Relaxed crystal structures

In5Te3 (Cmcm), relaxed in r2SCAN+rVV10:
{"group": "Cmcm", "cell": {"a": 11.275, "b": 8.749, "c": 9.596}, "sites": [["In", "4c", 0, 0.0145, 0.25], ["In", "8f", 0, 0.2959, 0.5654], ["In", "8g", 0.2389, 0.7489, 0.25], ["Te", "4c", 0, 0.362, 0.25], ["Te", "8e", 0.2001, 0, 0]]}
